Relaxed point defects in SrTaO3 (Pm-3m)

Each is one defect in a periodic cell, named by the atoms that it adds and removes. Nearby atoms may have rearranged, and its site needn't be the most stable one. Unless it was free, the lattice is the bulk crystal's, which may come from another functional.

One interstitial N atom (NO48Sr16Ta16), relaxed in r2SCAN with the lattice free:
81
Lattice="-8.0525 -8.0385 0.0007 0.0007 -8.0385 -8.0766 16.1065 -16.077 -16.1546" pbc="T T T"
Ta 10.078 -26.157 -22.23
O 14.01 -24.116 -22.238
O 10.072 -26.115 -20.202
Sr 12.036 -24.116 -20.224
O 4.031 -25.961 -18.198
O 6.19 -24.116 -18.219
O 9.91 -24.116 -18.2
Ta 10.073 -22.101 -18.162
O 8.061 -21.948 -18.185
O 10.249 -20.095 -18.208
O 13.927 -20.097 -18.199
Ta 14.099 -18.109 -18.192
Sr 3.988 -24.116 -16.156
Sr 7.93 -24.116 -16.232
O 6.041 -22.103 -16.171
O 10.073 -21.788 -16.185
O 6.047 -18.112 -16.166
O 10.082 -18.086 -16.181
O 14.093 -18.091 -16.172
Sr 8.146 -20.136 -16.108
Sr 8.108 -16.078 -16.148
O 0.021 -22.094 -14.158
Ta 2.025 -22.076 -14.153
O 2.013 -20.068 -14.154
O 8.074 -18.1 -14.159
O 6.125 -16.078 -14.16
O 10.082 -16.078 -14.157
O 4.028 -22.08 -14.148
Ta 6.04 -22.112 -14.148
O 6.063 -20.102 -14.138
Ta 6.063 -18.093 -14.149
O 4.036 -17.998 -14.13
O 2.044 -16.078 -12.943
Sr 0.1 -20.053 -12.192
Sr 3.941 -20.047 -12.193
Sr 8.113 -16.078 -12.151
O 2.009 -18.359 -12.122
O 6.064 -18.09 -12.133
Sr 4.226 -16.078 -12.072
O 6.064 -14.066 -12.133
O 10.072 -14.079 -12.125
Ta 2.019 -18.091 -10.142
O -4.023 -17.924 -10.111
O -1.853 -16.078 -10.072
O 1.85 -16.078 -10.085
O 4.03 -14.233 -10.121
Ta 2.019 -14.065 -10.142
Ta 6.046 -14.047 -10.115
O 0.006 -13.908 -10.108
O 2.196 -12.061 -10.131
O 5.874 -12.059 -10.122
O 8.059 -10.21 -10.109
Ta 2.02 -10.055 -10.084
Ta 6.042 -10.07 -10.108
Sr -3.848 -16.078 -8.154
O 2.028 -14.069 -8.104
O -2.006 -14.044 -8.089
O 2.019 -10.367 -8.108
Sr -4.104 -12.097 -8.038
Sr 0.093 -12.02 -8.031
Sr 3.949 -12.02 -8.039
N 2.042 -8.039 -7.151
Ta -1.991 -14.063 -6.072
O -6.04 -12.088 -6.076
O -1.99 -12.053 -6.06
O -4.026 -10.076 -6.071
Ta -2.014 -10.044 -6.071
O 0.013 -9.926 -6.063
Ta 2.027 -9.724 -6.086
Ta 2.027 -6.355 -6.086
O 0.013 -6.152 -6.063
O 4.036 -6.119 -6.053
Sr -7.953 -12.102 -4.115
Sr -4.113 -12.108 -4.116
O -2.01 -10.03 -4.05
O -2.01 -6.049 -4.05
Sr -0.135 -8.039 -3.985
O 2.009 -5.758 -4.045
O -4.024 -6.193 -2.035
Ta -2.011 -6.008 -2.031
O 0.007 -2.169 -2.031
